Relaxed structures from a DFT study of these cases:
- an O vacancy with added H near the interface of amorphous HfO2 on amorphous InGa3Zn2O8
- an O vacancy near the interface of amorphous HfO2 on amorphous InGa3Zn2O8

They can include metastable forms and reference structures, such as a clean host or a free molecule. Learned potentials proposed many of the starting structures, and made any amorphous part.

A periodic cell (Ga30HHf40In10O159Zn20, charge +3), relaxed in r2SCAN:
260
Lattice="11 0 0 0 11 0 0 0 25.96" pbc="T T T"
Ga 0.923 4.768 0.28
O 0.698 1.29 0.362
Ga 1.893 9.289 0.569
O 4.596 5.68 0.726
O 4.353 10.972 0.663
O 0.714 7.899 0.752
O 3.563 8.43 0.909
Zn 4.823 1.866 1.034
O 10.324 5.762 0.972
In 9.744 2.441 1.082
O 7.717 9.937 1.333
Zn 7.314 0.839 1.726
O 1.91 5.488 1.73
O 7.265 5.869 1.687
Zn 7.163 7.956 1.802
In 9.826 9.849 1.829
O 1.069 10.323 1.906
Ga 1.445 1.306 2.11
O 6.269 2.629 2.15
Zn 5.795 4.587 2.128
Ga 4.569 9.779 2.115
O 3.209 2.028 2.203
O 0.636 3.064 2.337
Ga 0.56 6.762 2.293
O 9.165 7.796 2.291
O 9.363 0.873 2.454
In 3.511 6.799 2.481
O 8.909 3.7 2.562
Ga 8.954 5.573 2.55
Zn 2.75 3.846 2.746
O 5.302 8.09 2.861
O 5.803 0.078 3.01
O 1.732 7.876 3.175
O 4.321 4.979 3.413
O 3.375 10.158 3.472
O 10.632 5.789 3.577
Zn 4.061 0.999 3.745
Zn 7.578 2.848 3.661
Ga 1.517 9.691 3.718
Ga 0.266 4.079 3.877
O 1.201 0.788 4.019
O 10.345 9.692 3.984
O 8.186 6.112 4.259
In 10.112 0.856 4.482
In 9.113 7.995 4.454
Ga 6.793 10.706 4.499
O 1.989 4.303 4.576
Ga 5.503 7.951 4.718
O 7.158 8.941 4.696
O 8.041 1.075 4.905
O 3.497 7.004 4.903
O 10.314 3.006 5.021
O 6.603 3.613 5.1
Ga 3.517 5.161 5.191
O 3.698 1.933 5.33
Ga 7.215 5.253 5.517
O 1.666 9.466 5.602
O 5.896 6.496 5.727
O 5.937 0.317 6.012
In 1.893 1.214 6.025
Ga 2.826 8.184 6.124
Zn 5.045 2.969 6.166
O 9.752 8.006 6.428
O 4.642 8.797 6.367
O 10.814 0.39 6.531
Zn 0.038 9.408 6.682
Ga 7.491 1.266 6.751
Ga 10.473 3.502 6.783
O 4.097 4.617 6.881
Ga 4.795 10.489 7.147
O 7.916 5.316 7.25
O 10.581 5.277 7.192
O 1.036 2.661 7.314
Zn 5.708 7.312 7.423
O 3.077 0.07 7.482
O 9.075 2.42 7.501
O 6.301 2.438 7.587
Ga 9.132 6.701 7.553
O 2.103 7.646 7.738
O 8.321 10.889 7.776
Zn 0.958 6.08 8.149
Ga 9.94 0.773 8.177
O 7.387 7.77 8.294
In 7.677 3.725 8.65
O 0.433 9.974 8.679
O 5.768 10.534 8.707
Ga 4.217 4.791 8.806
Ga 7.438 9.57 8.833
Zn 1.893 2.722 8.937
O 4.593 6.758 8.936
Ga 2.254 10.435 8.998
O 10.217 7.09 9.11
Zn 5.422 1.651 9.192
O 3.819 3.011 9.211
O 2.383 5.637 9.52
Ga 2.882 7.548 9.474
O 6.05 4.704 9.81
Ga 10.697 8.813 9.949
O 3.474 9.316 9.877
O 1.968 0.904 10.029
O 9.953 1.22 10.015
O 9.168 4.338 9.962
O 7.14 2.156 10.084
O 8.906 9.449 10.089
In 6.296 6.771 10.274
Ga 9.539 6.026 10.501
O 1.308 7.934 10.584
O 6.367 8.946 10.603
O 1.249 3.344 10.656
O 4.793 0.942 10.877
Ga 4.929 10.128 10.852
Zn 0.503 0.455 11.136
Ga 8.39 1.274 11.078
O 8.166 6.948 11.236
In 3.217 2.184 11.325
Ga 1.837 5.073 11.265
In 10.359 3.251 11.518
Zn 6.789 3.489 11.531
O 10.91 5.481 11.6
Ga 7.967 8.892 11.626
O 3.433 4.22 11.752
O 10.941 9.66 11.8
O 5.103 6.752 12.045
O 7.875 10.913 12.202
O 8.486 2.759 12.292
Ga 1.038 8.184 12.457
O 10.721 1.26 12.702
Ga 4.657 5.136 12.707
O 1.998 6.395 12.774
O 4.974 10.032 12.78
O 2.493 1.13 13.001
O 5.822 3.771 13.153
Zn 5.598 8.221 13.247
Zn 9.866 10.534 13.197
O 0.688 3.716 13.299
O 7.519 8.518 13.364
O 10.539 7.574 13.475
Hf 0.134 5.625 13.712
Zn 3.294 10.461 13.669
O 2.166 8.756 13.851
Hf 6.903 0.308 14.077
Hf 1.072 1.941 14.175
O 9.212 5.327 14.29
Zn 8.729 7.372 14.334
O 3.954 5.209 14.459
Hf 3.025 7.037 14.682
O 8.719 10.497 14.737
O 5.176 1.516 14.84
O 4.877 7.788 14.994
O 7.803 1.8 15.164
Hf 4.891 3.536 15.161
O 0.39 0.235 15.282
O 10.257 2.621 15.301
Hf 8.445 3.762 15.277
O 1.339 5.913 15.287
O 6.056 10.209 15.443
O 2.482 2.72 15.474
O 2.966 10.52 15.626
O 6.58 4.483 15.789
Hf 9.538 0.842 16.029
H 10.98 3.551 16.236
O 7.948 7.463 16.195
Hf 1.236 9.633 16.359
Hf 4.602 0.325 16.463
Hf 6.175 8.475 16.504
O 2.601 7.684 16.642
O 10.892 7.925 16.676
O 0.445 4.028 16.993
O 4.442 3.442 17.106
O 8.797 4.361 17.122
Hf 0.997 6.273 17.246
Hf 2.324 3.045 17.411
O 10.153 10.303 17.395
Hf 7.087 5.539 17.634
O 6.079 1.011 17.719
O 5.47 6.964 17.654
O 4.76 9.545 17.668
Hf 9.159 8.375 17.779
O 3.469 1.364 17.948
O 9.402 1.773 17.856
O 7.446 9.487 17.927
O 2.408 4.973 18.139
O 1.888 10.017 18.099
O 0.972 1.822 18.524
Hf 3.698 7.913 18.499
Hf 10.235 3.528 18.744
O 8.31 6.739 18.708
Hf 5.356 2.621 18.847
O 10.838 5.669 18.832
O 6.333 4.369 18.919
O 1.713 7.427 19.038
Hf 10.267 0.41 19.158
Hf 6.661 10.901 19.383
Hf 2.767 0.306 19.532
O 10.207 8.346 19.515
O 7.074 1.921 19.889
O 3.896 6.394 19.868
O 8.883 4.375 19.953
O 4.764 0.845 20.082
Hf 1.814 5.562 20.074
O 3.43 9.342 20.07
O 8.597 10.669 20.095
O 0.787 3.829 20.268
O 0.829 10.786 20.346
O 9.929 2.027 20.422
Hf 9.518 6.311 20.4
O 4.372 3.418 20.455
Hf 0.929 8.715 20.6
O 6.299 9.681 21.009
O 2.467 1.638 21.109
Hf 7.795 3.184 21.281
O 0.437 6.706 21.293
O 8.217 7.571 21.325
Hf 4.702 5.258 21.398
Hf 0.607 2.198 21.543
O 6.688 4.843 21.781
O 2.641 5.44 21.888
Hf 4.468 8.966 21.918
Hf 8.28 9.514 21.854
O 10.412 9.347 21.984
Hf 4.319 1.954 22.065
O 5.393 7.117 22.097
O 2.367 8.339 22.119
O 9.148 5.403 22.29
O 6.315 2.117 22.5
O 4.253 10.892 22.516
Hf 7.335 6.562 22.907
O 8.774 2.72 22.982
O 4.315 3.912 22.982
O 0.526 3.411 23.109
O 0.536 0.864 23.223
Hf 1.696 6.705 23.185
O 7.395 8.578 23.509
O 8.811 10.671 23.504
Hf 10.797 10.089 23.815
Hf 9.709 4.332 23.916
O 3.245 1.655 24.027
O 0.389 8.127 24.003
O 4.374 8.866 24.029
Hf 7.168 2.121 24.416
O 3.212 6.321 24.425
O 0.387 5.715 24.547
O 5.915 5.874 24.456
O 6.138 0.217 24.634
O 8.661 6.325 24.596
Hf 3.984 10.804 24.58
Hf 1.337 2.152 24.665
Hf 4.219 4.42 24.899
O 1.975 10.206 24.944
O 8.115 3.806 25.136
Hf 7.588 9.915 25.163
O 5.487 2.918 25.412
Hf 10.253 7.287 25.446
Hf 4.762 7.396 25.375
O 10.746 3.437 25.526
O 2.396 3.771 25.521
O 9.699 9.348 25.561
Zn 7.307 5.407 25.812
O 8.259 1.163 25.871
O 6.437 8.299 25.931

A periodic cell (Ga30HHf40In10O159Zn20, charge +3), relaxed in r2SCAN:
260
Lattice="11 0 0 0 11 0 0 0 25.96" pbc="T T T"
Ga 0.917 4.825 0.238
O 0.679 1.313 0.37
Ga 1.877 9.331 0.564
O 4.59 5.708 0.72
O 4.347 10.984 0.659
O 0.663 7.972 0.781
O 3.535 8.448 0.91
Zn 4.82 1.881 1.019
O 10.316 5.807 0.969
In 9.77 2.442 1.095
O 7.716 9.968 1.323
Zn 7.316 0.858 1.726
O 1.89 5.498 1.71
O 7.237 5.867 1.711
Zn 7.139 7.968 1.8
In 9.811 9.841 1.842
O 1.058 10.343 1.926
Ga 1.436 1.292 2.125
Zn 5.78 4.576 2.124
Ga 4.55 9.777 2.108
O 3.195 2.021 2.184
O 6.27 2.62 2.154
Ga 0.553 6.769 2.289
O 9.11 7.799 2.316
O 0.626 3.04 2.365
O 9.356 0.874 2.475
Ga 8.941 5.593 2.545
In 3.506 6.78 2.468
O 8.926 3.714 2.562
Zn 2.693 3.834 2.72
O 5.279 8.08 2.86
O 5.798 0.063 3.002
O 1.738 7.867 3.172
O 4.288 4.93 3.388
O 3.366 10.163 3.472
O 10.624 5.796 3.576
Zn 4.076 1.002 3.716
Zn 7.601 2.848 3.655
Ga 1.522 9.675 3.73
Ga 0.211 4.067 3.88
O 1.186 0.766 4.049
O 10.323 9.665 4.003
O 8.196 6.074 4.287
In 10.097 0.816 4.508
In 9.093 7.966 4.484
Ga 6.771 10.666 4.492
O 1.941 4.269 4.571
Ga 5.48 7.908 4.716
O 7.133 8.902 4.703
O 8.029 1.011 4.944
O 3.489 6.935 4.89
O 10.264 2.978 5.024
O 6.633 3.571 5.113
Ga 3.492 5.088 5.164
O 3.704 1.964 5.276
Ga 7.221 5.217 5.54
O 1.635 9.384 5.602
O 5.897 6.455 5.722
O 5.894 0.256 6.005
In 1.906 1.264 5.999
Zn 5.075 2.92 6.147
Ga 2.78 8.088 6.112
O 4.592 8.738 6.358
O 9.739 7.937 6.467
O 10.806 0.362 6.571
Zn 0.011 9.364 6.672
Ga 7.446 1.164 6.773
Ga 10.444 3.431 6.79
O 4.086 4.544 6.844
Ga 4.745 10.428 7.138
O 1.062 2.688 7.287
O 7.897 5.247 7.291
O 10.499 5.18 7.289
O 3.034 0.065 7.42
Zn 5.661 7.273 7.408
O 6.281 2.357 7.598
O 9.073 2.365 7.566
Ga 9.079 6.666 7.613
O 2.029 7.527 7.708
O 8.284 10.811 7.815
Zn 0.933 5.964 8.14
Ga 9.903 0.682 8.208
O 7.376 7.704 8.267
In 7.659 3.646 8.657
Ga 4.224 4.717 8.742
O 0.359 9.877 8.696
O 5.73 10.471 8.69
O 4.525 6.7 8.876
Ga 7.405 9.483 8.876
Ga 2.18 10.379 8.899
Zn 1.837 2.66 8.958
Zn 5.402 1.615 9.224
O 3.77 2.959 9.238
O 10.146 6.942 9.211
Ga 2.833 7.459 9.447
O 2.343 5.538 9.528
O 5.998 4.67 9.638
O 3.42 9.238 9.661
O 1.926 0.826 9.973
Ga 10.671 8.692 9.991
O 9.873 1.109 10.056
O 7.139 2.107 10.104
In 6.263 6.7 10.203
O 8.898 9.367 10.154
O 8.837 4.194 10.432
O 6.357 8.86 10.524
O 1.296 7.845 10.612
O 1.115 3.229 10.669
Ga 9.492 5.919 10.65
Ga 4.839 9.995 10.711
O 4.776 0.825 10.863
Ga 8.27 1.022 11.047
Zn 0.478 0.339 11.084
Ga 1.762 4.934 11.225
In 3.202 2.058 11.305
O 8.088 6.868 11.254
Zn 7.088 3.523 11.528
In 10.27 3.049 11.703
O 10.903 5.355 11.682
Ga 7.897 8.806 11.679
O 3.311 4.082 11.863
O 4.958 6.782 11.871
O 10.986 9.573 11.856
O 7.559 10.729 12.14
Ga 4.577 5.167 12.531
Ga 1.06 8.096 12.509
O 4.56 9.618 12.499
O 8.273 2.23 12.574
O 10.746 1.168 12.65
O 2.058 6.379 12.815
O 6.075 4.183 12.945
O 2.487 1.009 12.963
Zn 5.591 8.149 13.184
O 0.641 3.606 13.397
O 7.511 8.335 13.415
Zn 10.142 10.39 13.39
O 10.535 7.448 13.472
Zn 3.289 10.346 13.65
Hf 0.292 5.563 13.796
Hf 7.058 0.65 13.944
O 2.035 8.707 14.07
Hf 1.08 1.787 14.172
O 5.393 1.921 14.447
O 4.178 5.31 14.405
Zn 8.737 7.242 14.415
O 8.694 10.672 14.628
O 9.491 5.308 14.684
Hf 3.135 7.051 14.72
Hf 5.503 3.909 14.96
O 4.901 7.988 15
O 0.376 10.923 15.093
O 10.333 2.265 15.284
O 1.537 5.828 15.347
O 5.96 10.599 15.27
O 2.453 2.296 15.568
O 3.141 10.617 15.602
O 7.81 1.921 15.662
O 7.086 4.705 15.796
Hf 9.077 3.794 15.882
Hf 9.617 0.64 16.139
Hf 4.467 1.062 16.121
O 7.925 7.597 16.243
Hf 1.454 9.556 16.276
H 7.175 1.741 16.43
Hf 6.207 8.851 16.43
O 2.671 7.706 16.65
O 4.687 3.29 16.686
O 10.922 7.898 16.651
O 0.198 4.106 16.94
Hf 2.035 3.074 17.341
Hf 0.999 6.26 17.265
O 6.018 1.183 17.505
O 5.498 7.192 17.532
O 10.448 10.307 17.469
O 8.764 4.485 17.645
Hf 7.072 5.815 17.631
O 7.724 9.848 17.627
Hf 9.245 8.445 17.761
O 9.403 1.787 17.853
O 3.443 1.644 17.979
O 5.111 9.662 18.002
O 2.22 9.998 17.994
O 2.412 4.924 18.112
O 0.894 1.912 18.512
Hf 3.771 8.062 18.492
Hf 5.313 2.781 18.735
O 6.142 4.603 18.812
O 8.322 6.909 18.765
Hf 10.26 3.614 18.871
O 10.883 5.723 18.919
O 1.745 7.478 19.022
Hf 10.194 0.442 19.224
Hf 6.534 10.935 19.215
Hf 2.824 0.361 19.455
O 10.25 8.415 19.527
O 7.01 2.046 19.729
O 3.935 6.475 19.797
O 4.774 0.895 19.991
O 8.493 10.729 20.048
Hf 1.867 5.628 20.064
O 3.393 9.405 20.132
O 8.96 4.455 20.183
O 0.869 10.811 20.206
O 0.853 3.881 20.323
O 4.392 3.467 20.439
O 9.946 2.059 20.468
Hf 9.548 6.424 20.471
Hf 0.994 8.776 20.593
O 6.264 9.742 20.924
O 2.482 1.645 21.094
Hf 7.736 3.187 21.252
Hf 4.754 5.323 21.339
O 0.487 6.771 21.305
O 8.193 7.668 21.331
Hf 0.644 2.25 21.563
O 6.728 4.896 21.779
Hf 8.215 9.606 21.815
O 2.707 5.544 21.867
Hf 4.486 9.032 21.919
O 10.401 9.461 21.937
Hf 4.318 2.015 22.04
O 5.397 7.17 22.073
O 2.372 8.417 22.162
O 9.201 5.636 22.418
O 6.324 2.124 22.472
O 4.301 10.959 22.515
O 8.77 2.799 22.946
O 4.343 3.962 22.949
Hf 7.335 6.648 22.939
O 0.54 3.458 23.126
O 0.536 0.91 23.221
Hf 1.696 6.771 23.176
O 7.316 8.672 23.481
O 8.777 10.732 23.488
Hf 10.761 10.141 23.787
Hf 9.709 4.374 23.905
O 3.238 1.71 24.01
O 0.364 8.184 23.982
O 4.367 8.918 24.034
Hf 7.173 2.173 24.411
O 5.887 5.925 24.445
O 3.188 6.36 24.438
O 0.375 5.773 24.542
Hf 3.983 10.857 24.573
O 6.135 0.282 24.657
Hf 1.335 2.183 24.681
O 8.583 6.468 24.687
Hf 4.216 4.461 24.87
O 1.976 10.263 24.951
O 8.091 3.887 25.087
Hf 7.569 9.954 25.159
O 5.485 2.961 25.408
Hf 10.239 7.339 25.438
Hf 4.736 7.44 25.374
O 10.735 3.479 25.53
O 2.391 3.81 25.503
O 9.674 9.398 25.543
Zn 7.272 5.458 25.822
O 8.266 1.237 25.871
O 6.412 8.341 25.94

A periodic cell (Ga30HHf40In10O159Zn20, charge +3), relaxed in r2SCAN:
260
Lattice="11 0 0 0 11 0 0 0 25.96" pbc="T T T"
Ga 0.931 4.752 0.286
O 0.702 1.283 0.38
Ga 1.905 9.275 0.575
O 4.616 5.667 0.718
O 4.378 10.965 0.661
O 0.704 7.904 0.763
O 3.583 8.417 0.896
Zn 4.841 1.858 1.031
O 10.336 5.752 0.976
In 9.751 2.433 1.079
O 7.725 9.926 1.313
Zn 7.326 0.825 1.711
O 1.925 5.488 1.726
O 7.286 5.859 1.666
Zn 7.175 7.947 1.781
In 9.838 9.841 1.817
O 1.087 10.316 1.914
Ga 1.463 1.306 2.113
O 6.281 2.633 2.15
Zn 5.81 4.588 2.112
Ga 4.588 9.778 2.112
O 3.229 2.027 2.207
O 0.659 3.071 2.337
Ga 0.58 6.762 2.295
O 9.17 7.796 2.287
O 9.37 0.864 2.449
Ga 8.969 5.57 2.542
In 3.533 6.798 2.46
O 8.93 3.695 2.571
Zn 2.772 3.848 2.748
O 5.32 8.091 2.854
O 5.822 0.083 3.01
O 1.762 7.872 3.171
O 4.34 4.994 3.414
O 3.399 10.157 3.476
O 10.646 5.795 3.579
Zn 4.079 1.002 3.748
Zn 7.579 2.855 3.658
Ga 1.54 9.686 3.718
Ga 0.288 4.087 3.87
O 1.218 0.791 4.019
O 10.353 9.696 3.985
O 8.195 6.119 4.245
In 9.11 8.007 4.444
In 10.127 0.864 4.472
Ga 6.808 10.718 4.503
O 2.011 4.314 4.579
Ga 5.498 7.964 4.715
O 7.159 8.952 4.709
O 8.058 1.091 4.902
O 3.518 7.027 4.92
O 10.356 3.015 5.029
O 6.625 3.621 5.118
Ga 3.533 5.183 5.19
O 3.717 1.937 5.338
Ga 7.226 5.272 5.509
O 1.673 9.467 5.604
O 5.912 6.515 5.73
O 5.956 0.341 6.015
In 1.901 1.232 6.022
Ga 2.837 8.198 6.146
Zn 5.057 2.984 6.179
O 9.761 8.021 6.42
O 4.651 8.827 6.378
O 10.822 0.417 6.526
Ga 7.51 1.294 6.743
Zn 0.031 9.439 6.663
Ga 10.52 3.52 6.786
O 4.108 4.635 6.885
Ga 4.803 10.526 7.15
O 10.626 5.288 7.239
O 7.95 5.353 7.236
O 1.062 2.662 7.345
Zn 5.727 7.354 7.414
O 3.078 0.086 7.481
O 9.105 2.455 7.497
Ga 9.189 6.705 7.543
O 6.327 2.46 7.601
O 2.117 7.667 7.766
O 8.342 10.928 7.774
Ga 9.963 0.807 8.191
Zn 0.984 6.098 8.23
O 7.378 7.813 8.322
In 7.717 3.753 8.615
O 0.423 10.03 8.68
O 5.774 10.599 8.713
Ga 4.24 4.83 8.807
Ga 7.441 9.624 8.825
Zn 1.971 2.744 8.941
O 4.613 6.791 8.929
Ga 2.254 10.456 8.998
O 10.219 7.13 9.118
Zn 5.458 1.692 9.229
O 3.875 3.05 9.23
Ga 2.907 7.579 9.496
O 2.436 5.667 9.584
O 6.101 4.755 9.79
O 3.486 9.354 9.893
O 1.995 0.927 10.033
O 9.974 1.315 10.027
O 9.131 4.399 9.999
Ga 10.695 8.863 9.952
O 7.2 2.208 10.108
O 8.907 9.502 10.075
In 6.322 6.833 10.253
Ga 9.535 6.092 10.528
O 1.313 7.987 10.572
O 6.345 8.999 10.613
O 1.331 3.379 10.671
O 4.817 0.996 10.926
Ga 4.92 10.181 10.873
Ga 8.441 1.365 11.149
Zn 0.539 0.489 11.16
Ga 1.926 5.075 11.346
O 8.173 7.033 11.268
In 3.196 2.176 11.393
Zn 6.795 3.623 11.411
In 10.401 3.318 11.462
O 10.931 5.527 11.565
Ga 7.955 8.976 11.609
O 3.548 4.193 11.829
O 10.941 9.702 11.805
O 5.136 6.742 12.03
O 7.862 10.967 12.16
O 8.491 2.931 12.379
Ga 1.045 8.209 12.441
O 10.646 1.317 12.634
Ga 4.774 5.142 12.781
O 1.978 6.394 12.778
O 4.952 10.093 12.826
O 2.341 1.132 13.022
O 0.687 3.785 13.245
O 6.101 3.883 13.199
Zn 5.515 8.231 13.222
Zn 9.88 10.571 13.23
O 7.427 8.664 13.353
O 10.534 7.64 13.473
Hf 0.045 5.665 13.687
Zn 3.199 10.513 13.729
O 2.224 8.743 13.786
Hf 6.79 0.118 14.005
O 9.063 5.402 13.995
Hf 0.909 2.042 14.209
Zn 8.655 7.423 14.244
O 3.924 5.177 14.447
Hf 8.096 3.682 14.529
Hf 2.975 7.013 14.696
O 8.676 10.503 14.709
O 4.961 1.434 14.827
O 7.56 1.73 15.009
O 9.959 2.621 14.971
O 4.844 7.736 14.963
Hf 4.704 3.438 15.209
O 0.249 0.351 15.332
O 1.25 5.902 15.272
O 2.432 2.764 15.435
O 5.97 10.146 15.475
O 6.458 4.366 15.688
O 2.788 10.469 15.716
Hf 9.32 1.005 15.969
O 7.902 7.46 16.118
Hf 0.986 9.715 16.42
Hf 4.495 0.237 16.479
O 8.726 4.385 16.541
Hf 6.12 8.417 16.502
H 9.703 4.336 16.552
O 2.604 7.561 16.677
O 10.871 7.909 16.698
O 4.345 3.422 17.125
O 0.372 4.001 17.073
Hf 0.976 6.188 17.255
O 9.958 10.293 17.293
Hf 2.205 3.055 17.389
Hf 7.094 5.466 17.424
O 5.465 6.846 17.606
O 4.64 9.437 17.643
O 6.01 0.937 17.699
Hf 9.103 8.342 17.757
O 3.375 1.312 17.916
O 9.458 1.787 17.855
O 7.342 9.384 17.959
O 2.428 4.968 18.156
O 1.442 10.132 18.24
Hf 3.698 7.772 18.481
O 0.971 1.819 18.61
O 8.365 6.604 18.58
O 6.457 4.232 18.705
Hf 5.348 2.586 18.809
Hf 10.4 3.444 18.855
O 10.87 5.622 18.903
O 1.713 7.396 19.045
Hf 10.345 0.325 19.07
Hf 6.661 10.868 19.378
O 10.193 8.355 19.476
Hf 2.719 0.321 19.564
O 7.063 1.871 19.868
O 8.915 4.309 19.925
O 3.9 6.334 19.904
O 3.332 9.325 20.015
O 8.616 10.626 20.036
O 4.737 0.822 20.065
Hf 1.809 5.538 20.106
O 9.95 1.933 20.421
O 0.83 3.773 20.352
Hf 9.504 6.27 20.369
O 4.469 3.42 20.453
O 0.808 10.852 20.52
Hf 0.942 8.717 20.556
O 6.285 9.666 20.995
O 2.501 1.664 21.11
Hf 7.805 3.143 21.235
O 0.437 6.71 21.286
O 8.181 7.542 21.254
Hf 4.705 5.238 21.452
Hf 0.598 2.053 21.567
O 6.707 4.825 21.732
Hf 8.296 9.487 21.807
O 2.632 5.409 21.919
Hf 4.441 8.951 21.89
O 10.394 9.282 21.98
Hf 4.344 1.933 22.055
O 5.393 7.111 22.094
O 2.368 8.327 22.107
O 9.164 5.4 22.273
O 6.331 2.087 22.488
O 4.239 10.871 22.501
O 8.78 2.701 22.95
Hf 7.354 6.547 22.88
O 4.323 3.879 22.995
O 0.516 3.332 23.119
Hf 1.698 6.701 23.183
O 0.555 0.81 23.271
O 7.431 8.548 23.48
O 8.806 10.655 23.473
Hf 10.776 10.047 23.799
Hf 9.733 4.296 23.884
O 3.258 1.635 24.032
O 0.407 8.111 24.02
O 4.389 8.849 24.003
Hf 7.185 2.103 24.397
O 5.924 5.852 24.433
O 3.219 6.304 24.424
O 0.397 5.693 24.541
O 6.148 0.2 24.619
O 8.672 6.312 24.58
Hf 3.993 10.787 24.575
Hf 1.351 2.135 24.677
Hf 4.228 4.399 24.909
O 2.006 10.189 24.959
O 8.133 3.79 25.108
Hf 7.594 9.892 25.136
Hf 4.774 7.382 25.347
O 5.507 2.904 25.409
Hf 10.258 7.259 25.443
O 10.753 3.43 25.531
O 2.409 3.753 25.536
O 9.694 9.325 25.545
Zn 7.325 5.389 25.787
O 8.273 1.154 25.862
O 6.453 8.278 25.906
